Relaxed structures from a DFT study of the etch step *YF3 + HCl(g) → *YF3-Cl + H (on 1 O) (HCl splitting its H-Cl bond) on fluorinated bixbyite Y2O3(111), with 9.3 F per nm²

They can include metastable forms and reference structures, such as a clean host or a free molecule. Learned potentials proposed many of the starting structures, and made any amorphous part.

A slab (F18O63Y48), relaxed in r2SCAN+rVV10 with the first 40 atoms held:
129
Lattice="14.9658 0 0 -7.4829 12.9608 0 0 0 25" pbc="T T F"
O -0.028 6.558 6
O -1.793 9.699 6
O 1.81 9.658 6.001
O 3.585 6.307 6.317
O -3.818 6.697 6.316
O 0.222 12.912 6.317
O 9.199 3.11 6.449
O 7.665 6.412 6.45
O 10.955 0.029 6.457
O 5.573 3.434 6.451
O 2.027 3.454 6.459
O 9.457 9.473 6.458
Y -0.003 8.639 6.75
Y 7.278 2.026 6.811
Y 9.565 5.29 6.811
Y 5.596 5.64 6.811
Y -1.866 5.791 6.893
Y 3.394 8.45 6.894
Y -1.538 11.675 6.894
Y 11.103 2.109 7.04
Y 3.754 2.286 7.041
Y 1.62 5.534 7.039
Y 7.582 8.562 7.041
Y -3.504 8.785 7.039
Y 1.873 11.597 7.039
Y 0.318 2.337 7.259
Y -5.621 11.512 7.259
Y 5.294 12.068 7.259
O 1.976 0.774 7.368
O 13.301 1.325 7.368
O 7.161 10.857 7.368
O 5.379 0.816 7.641
O 11.563 4.25 7.64
O 5.496 7.889 7.642
O -0.355 4.382 7.806
O 3.86 10.463 7.806
O -3.515 11.071 7.805
O -1.696 7.598 8.076
O 1.743 7.694 8.076
O -0.058 10.624 8.076
O 7.548 2.286 8.984
O 5.681 5.309 8.972
O 9.227 5.395 8.982
O 11.056 1.891 9.205
O 3.576 2.445 9.213
O 7.795 8.619 9.213
O 1.981 5.157 9.348
O 2.049 12.114 9.342
O 0.321 2.217 9.428
O -4.04 8.643 9.351
O -5.743 11.554 9.42
O 5.407 12.132 9.423
Y 2.064 0.861 9.847
Y 11.04 4.175 9.831
Y 5.821 7.45 9.821
Y 5.586 1.32 9.903
Y 13.179 1.355 9.862
Y 7.2 10.742 9.861
Y 0.005 4.378 10.004
Y -3.711 10.755 9.996
Y 3.692 10.785 9.995
Y 9.124 1.186 10.115
Y 3.94 4.467 10.123
Y 9.36 7.295 10.133
Y 7.485 4.312 10.156
Y 1.855 7.304 10.197
Y -2.107 7.698 10.196
Y 0.237 10.919 10.19
O -3.506 12.891 10.611
F -0.003 0.006 10.709
O 7.253 0.039 10.748
O -1.969 3.47 10.686
O -0.196 6.566 10.686
O 1.92 9.537 10.708
O 5.454 9.506 10.671
O -1.729 9.843 10.692
O 11.286 6.217 10.844
O 3.917 6.675 10.827
O 5.681 3.288 10.902
O 9.344 3.311 10.96
O 7.419 6.41 10.967
O 12.914 0.999 12.145
O 1.933 1.195 12.14
O 7.582 10.687 12.17
O 0.189 4.285 12.285
O -3.928 10.684 12.313
O 3.77 11.018 12.296
O 9.445 0.94 12.367
O 3.558 4.273 12.361
O 9.383 7.714 12.379
O 1.82 7.462 12.511
O -1.96 7.655 12.512
O 0.1 10.842 12.504
O 5.565 1.141 12.574
F 5.662 7.571 12.637
O 7.476 4.275 12.705
F 11.199 4.26 12.705
Y 3.734 0.01 12.812
Y 5.62 9.827 12.827
Y 0.009 0.124 12.925
Y -1.715 3.148 12.903
Y -0.073 6.471 12.934
Y -1.845 9.793 12.937
Y 7.408 0.021 12.973
Y 5.511 3.247 13.047
Y 3.643 6.408 13.017
Y -3.742 6.556 13.03
Y 1.91 9.698 12.955
Y 9.292 3.127 13.099
Y 7.555 6.424 13.097
Y 11.231 0.01 13.261
Y 1.76 3.142 13.317
Y 9.31 9.755 13.251
O -0.081 2.049 13.902
F -1.836 5.318 13.934
F 3.811 8.73 13.912
F -0.008 8.66 14.027
F -1.994 11.83 13.984
F 5.757 11.87 14.015
F -5.703 11.997 14.019
F 11.268 2.133 14.144
F 5.482 5.461 14.079
F 9.428 5.519 14.108
F 7.433 8.691 14.129
F 7.652 1.984 14.19
F 3.624 2.128 14.184
F 1.852 5.342 14.217
F -3.837 8.658 14.227
F 2.03 11.8 14.233

A slab (ClF18HO63Y48), relaxed in r2SCAN+rVV10 with the first 40 atoms held:
131
Lattice="14.9658 0 0 -7.4829 12.9608 0 0 0 25" pbc="T T F"
O -0.028 6.558 6
O -1.793 9.699 6
O 1.81 9.658 6.001
O 3.585 6.307 6.317
O -3.818 6.697 6.316
O 0.222 12.912 6.317
O 9.199 3.11 6.449
O 7.665 6.412 6.45
O 10.955 0.029 6.457
O 5.573 3.434 6.451
O 2.027 3.454 6.459
O 9.457 9.473 6.458
Y -0.003 8.639 6.75
Y 7.278 2.026 6.811
Y 9.565 5.29 6.811
Y 5.596 5.64 6.811
Y -1.866 5.791 6.893
Y 3.394 8.45 6.894
Y -1.538 11.675 6.894
Y 11.103 2.109 7.04
Y 3.754 2.286 7.041
Y 1.62 5.534 7.039
Y 7.582 8.562 7.041
Y -3.504 8.785 7.039
Y 1.873 11.597 7.039
Y 0.318 2.337 7.259
Y -5.621 11.512 7.259
Y 5.294 12.068 7.259
O 1.976 0.774 7.368
O 13.301 1.325 7.368
O 7.161 10.857 7.368
O 5.379 0.816 7.641
O 11.563 4.25 7.64
O 5.496 7.889 7.642
O -0.355 4.382 7.806
O 3.86 10.463 7.806
O -3.515 11.071 7.805
O -1.696 7.598 8.076
O 1.743 7.694 8.076
O -0.058 10.624 8.076
O 7.565 2.27 8.99
O 5.689 5.312 8.973
O 9.227 5.383 8.987
O 11.056 1.885 9.21
O 3.583 2.445 9.211
O 7.784 8.622 9.216
O 1.991 5.152 9.34
O -4.047 8.643 9.34
O 2.047 12.111 9.347
O 0.328 2.218 9.422
O -5.746 11.551 9.415
O 5.4 12.136 9.43
Y 2.071 0.859 9.834
Y 13.189 1.363 9.846
Y 11.038 4.173 9.843
Y 5.818 7.454 9.826
Y 5.589 1.318 9.903
Y 7.199 10.74 9.867
Y 0.013 4.379 9.997
Y -3.716 10.75 9.991
Y 3.686 10.799 10.012
Y 9.131 1.173 10.146
Y 3.951 4.464 10.122
Y 9.357 7.296 10.128
Y 7.493 4.308 10.163
Y 1.861 7.288 10.186
Y -2.109 7.698 10.187
Y 0.236 10.913 10.188
O -3.506 12.884 10.596
F 0.007 0.005 10.695
O -1.959 3.476 10.672
O -0.197 6.565 10.672
O 1.927 9.522 10.696
O 5.427 9.523 10.699
O -1.735 9.841 10.683
O 7.258 0.037 10.751
O 11.282 6.232 10.823
O 3.923 6.67 10.826
O 5.691 3.286 10.898
O 9.347 3.275 10.978
O 7.418 6.413 10.962
O 12.96 1.019 12.129
O 1.951 1.209 12.123
O 7.602 10.657 12.144
O 0.209 4.298 12.275
O -3.929 10.68 12.305
O 3.575 4.27 12.359
O 9.381 7.71 12.378
O 3.689 11.043 12.411
O 9.451 0.884 12.468
O 5.545 1.139 12.537
O 1.818 7.432 12.493
O -1.961 7.651 12.499
O 0.099 10.828 12.477
F 11.188 4.303 12.621
F 5.669 7.573 12.634
O 7.49 4.285 12.686
Y 3.728 0.007 12.798
Y 0.054 0.144 12.909
Y -1.699 3.176 12.893
Y -0.082 6.463 12.921
Y 1.88 9.62 12.928
Y -1.854 9.787 12.927
Y 5.616 9.833 12.853
Y 7.358 0.016 12.965
Y 5.533 3.241 13.047
Y 3.657 6.398 13.017
Y -3.747 6.559 13.017
Y 9.3 3.128 13.115
Y 7.559 6.425 13.094
Y 9.307 9.754 13.246
Y 11.37 0.093 13.292
Y 1.779 3.154 13.317
O -0.062 2.064 13.883
F -1.842 5.314 13.921
F 3.796 8.691 13.895
F 5.872 11.866 13.931
F 11.35 2.272 14.038
F -0.01 8.633 14.007
F -1.997 11.833 13.965
F -5.687 12.003 14.002
F 7.575 2.018 14.149
F 5.497 5.456 14.072
F 9.435 5.506 14.105
F 7.425 8.701 14.128
F 3.637 2.122 14.179
F 1.874 5.337 14.219
F -3.822 8.661 14.212
F 1.416 11.506 14.598
H 2.148 11.904 15.249
Cl 3.455 12.628 15.936

A slab (ClF18HO63Y48), relaxed in r2SCAN+rVV10 with the first 40 atoms held:
131
Lattice="14.9658 0 0 -7.4829 12.9608 0 0 0 25" pbc="T T F"
O -0.028 6.558 6
O -1.793 9.699 6
O 1.81 9.658 6.001
O 3.585 6.307 6.317
O -3.818 6.697 6.316
O 0.222 12.912 6.317
O 9.199 3.11 6.449
O 7.665 6.412 6.45
O 10.955 0.029 6.457
O 5.573 3.434 6.451
O 2.027 3.454 6.459
O 9.457 9.473 6.458
Y -0.003 8.639 6.75
Y 7.278 2.026 6.811
Y 9.565 5.29 6.811
Y 5.596 5.64 6.811
Y -1.866 5.791 6.893
Y 3.394 8.45 6.894
Y -1.538 11.675 6.894
Y 11.103 2.109 7.04
Y 3.754 2.286 7.041
Y 1.62 5.534 7.039
Y 7.582 8.562 7.041
Y -3.504 8.785 7.039
Y 1.873 11.597 7.039
Y 0.318 2.337 7.259
Y -5.621 11.512 7.259
Y 5.294 12.068 7.259
O 1.976 0.774 7.368
O 13.301 1.325 7.368
O 7.161 10.857 7.368
O 5.379 0.816 7.641
O 11.563 4.25 7.64
O 5.496 7.889 7.642
O -0.355 4.382 7.806
O 3.86 10.463 7.806
O -3.515 11.071 7.805
O -1.696 7.598 8.076
O 1.743 7.694 8.076
O -0.058 10.624 8.076
O 7.569 2.262 8.995
O 5.682 5.307 8.971
O 9.229 5.378 8.984
O 11.059 1.892 9.194
O 3.575 2.44 9.213
O 7.789 8.625 9.212
O 1.978 5.15 9.348
O -4.053 8.638 9.333
O 2.05 12.112 9.344
O 0.331 2.224 9.413
O -5.757 11.567 9.419
O 5.399 12.157 9.45
Y 13.196 1.397 9.742
Y 2.077 0.857 9.85
Y 11.027 4.175 9.844
Y 5.814 7.45 9.828
Y 5.601 1.307 9.912
Y 7.203 10.73 9.868
Y 0.015 4.391 10.006
Y -3.722 10.745 9.993
Y 3.676 10.789 10.023
Y 3.945 4.458 10.123
Y 9.356 7.29 10.121
Y 9.137 1.165 10.173
Y 7.487 4.301 10.166
Y 1.858 7.303 10.197
Y -2.112 7.696 10.187
Y 0.224 10.91 10.189
O -3.501 12.877 10.597
F 14.94 0.04 10.74
O -1.964 3.41 10.715
O -0.198 6.564 10.675
O 1.925 9.535 10.709
O 5.442 9.519 10.681
O -1.753 9.831 10.668
O 7.267 0.028 10.76
O 11.287 6.222 10.817
O 3.913 6.665 10.823
O 5.681 3.278 10.9
O 9.352 3.288 10.965
O 7.418 6.414 10.952
H 5.184 12.85 11.638
O 12.779 0.755 12.066
O 1.962 1.172 12.143
O 7.621 10.662 12.139
O 0.19 4.303 12.281
O -3.936 10.669 12.305
O 3.547 4.255 12.353
O 9.384 7.706 12.363
O 3.761 11.054 12.367
O 9.399 0.942 12.474
O 5.561 1.122 12.546
O 1.815 7.447 12.501
O -1.964 7.637 12.505
O 0.044 10.795 12.456
F 11.172 4.32 12.633
F 5.66 7.561 12.618
O 7.482 4.285 12.661
Y -3.725 12.955 12.808
Y -1.728 3.213 12.912
Y -0.072 6.479 12.935
Y -1.863 9.777 12.93
Y 5.611 9.824 12.851
Y 0.102 0.052 12.957
Y 3.641 6.397 13.017
Y -3.76 6.562 13.02
Y 1.878 9.686 12.959
Y -0.082 12.945 13
Y 9.286 3.121 13.108
Y 5.538 3.221 13.052
Y 7.547 6.418 13.087
Y 1.769 3.137 13.292
Y 9.313 9.73 13.254
Y 3.601 12.9 13.654
O -0.138 2.016 13.774
F 11.373 2.223 13.926
F -1.835 5.282 13.921
F 3.8 8.7 13.879
F 5.886 11.814 13.934
F -0.016 8.637 14.02
F -2.007 11.811 13.985
F -5.672 11.976 14.037
F 5.487 5.445 14.056
F 9.418 5.523 14.106
F 7.43 8.677 14.11
F 3.621 2.119 14.174
F 7.537 2.052 14.154
F 1.852 5.322 14.209
F -3.834 8.641 14.218
F 1.748 11.719 14.16
Cl 3.854 12.908 16.174

A slab (ClF18HO63Y48), relaxed in r2SCAN+rVV10 with the first 40 atoms held:
131
Lattice="14.9658 0 0 -7.4829 12.9608 0 0 0 25" pbc="T T F"
O -0.028 6.558 6
O -1.793 9.699 6
O 1.81 9.658 6.001
O 3.585 6.307 6.317
O -3.818 6.697 6.316
O 0.222 12.912 6.317
O 9.199 3.11 6.449
O 7.665 6.412 6.45
O 10.955 0.029 6.457
O 5.573 3.434 6.451
O 2.027 3.454 6.459
O 9.457 9.473 6.458
Y -0.003 8.639 6.75
Y 7.278 2.026 6.811
Y 9.565 5.29 6.811
Y 5.596 5.64 6.811
Y -1.866 5.791 6.893
Y 3.394 8.45 6.894
Y -1.538 11.675 6.894
Y 11.103 2.109 7.04
Y 3.754 2.286 7.041
Y 1.62 5.534 7.039
Y 7.582 8.562 7.041
Y -3.504 8.785 7.039
Y 1.873 11.597 7.039
Y 0.318 2.337 7.259
Y -5.621 11.512 7.259
Y 5.294 12.068 7.259
O 1.976 0.774 7.368
O 13.301 1.325 7.368
O 7.161 10.857 7.368
O 5.379 0.816 7.641
O 11.563 4.25 7.64
O 5.496 7.889 7.642
O -0.355 4.382 7.806
O 3.86 10.463 7.806
O -3.515 11.071 7.805
O -1.696 7.598 8.076
O 1.743 7.694 8.076
O -0.058 10.624 8.076
O 7.57 2.267 8.994
O 5.692 5.324 8.976
O 9.225 5.389 8.983
O 11.036 1.905 9.174
O 3.583 2.438 9.213
O 7.785 8.642 9.231
O 1.992 5.146 9.338
O -4.053 8.629 9.339
O 2.054 12.11 9.346
O 0.335 2.193 9.418
O -5.772 11.603 9.447
O 5.429 12.148 9.431
Y 13.156 1.397 9.736
Y 2.099 0.868 9.841
Y 11.024 4.171 9.831
Y 5.819 7.478 9.847
Y 5.619 1.308 9.902
Y 7.2 10.745 9.926
Y 0.021 4.374 9.997
Y -3.717 10.733 9.998
Y 3.686 10.803 10.031
Y 3.958 4.466 10.112
Y 9.353 7.288 10.134
Y 9.143 1.167 10.17
Y 7.49 4.308 10.168
Y 1.854 7.295 10.192
Y -2.113 7.675 10.188
Y 0.235 10.901 10.188
O -3.468 12.859 10.588
O -1.955 3.465 10.666
O -0.201 6.539 10.667
O 1.925 9.514 10.699
O -1.743 9.81 10.671
O 7.265 0.016 10.751
O 11.279 6.197 10.837
O 3.923 6.675 10.823
O 5.453 9.556 10.757
F 14.829 0.086 10.906
O 5.685 3.282 10.897
O 9.35 3.298 10.974
O 7.418 6.418 10.964
O 12.391 1.072 11.92
H 12.906 0.259 11.979
O 2.057 1.16 12.145
O 7.692 10.648 12.241
O 0.187 4.258 12.277
O 3.545 4.251 12.338
O -3.908 10.639 12.309
O 3.642 11.036 12.344
O 9.37 0.944 12.45
O 9.409 7.671 12.383
O 1.792 7.417 12.488
O -1.958 7.607 12.5
O 0.067 10.784 12.468
O 5.589 1.137 12.55
F 5.699 7.604 12.642
F 11.199 4.22 12.689
O 7.478 4.282 12.681
Y -3.639 12.926 12.796
Y -1.728 3.138 12.868
Y -0.079 6.44 12.925
Y -1.841 9.745 12.929
Y 3.652 6.409 13
Y -3.738 6.505 13.025
Y 1.872 9.647 12.958
Y 5.559 9.892 12.961
Y -0.072 12.942 12.999
Y -7.093 12.956 13.028
Y 9.272 3.108 13.121
Y 5.534 3.234 13.051
Y 7.552 6.426 13.102
Y 1.793 3.154 13.286
Y 9.365 9.663 13.298
F 5.842 12.19 13.389
Y 3.54 12.853 13.561
O -0.108 1.95 13.746
F 3.769 8.602 13.786
F -1.829 5.242 13.917
F 5.477 5.45 14.05
F -0.022 8.61 14.027
F -1.976 11.792 13.987
F 9.434 5.486 14.107
F -5.481 11.94 14.148
F 7.555 2.034 14.192
F 3.643 2.145 14.192
F 11.256 2.107 14.183
F 1.848 5.299 14.209
F -3.783 8.587 14.241
F 7.493 8.636 14.176
F 1.658 11.891 14.252
Cl 4.409 11.037 15.459
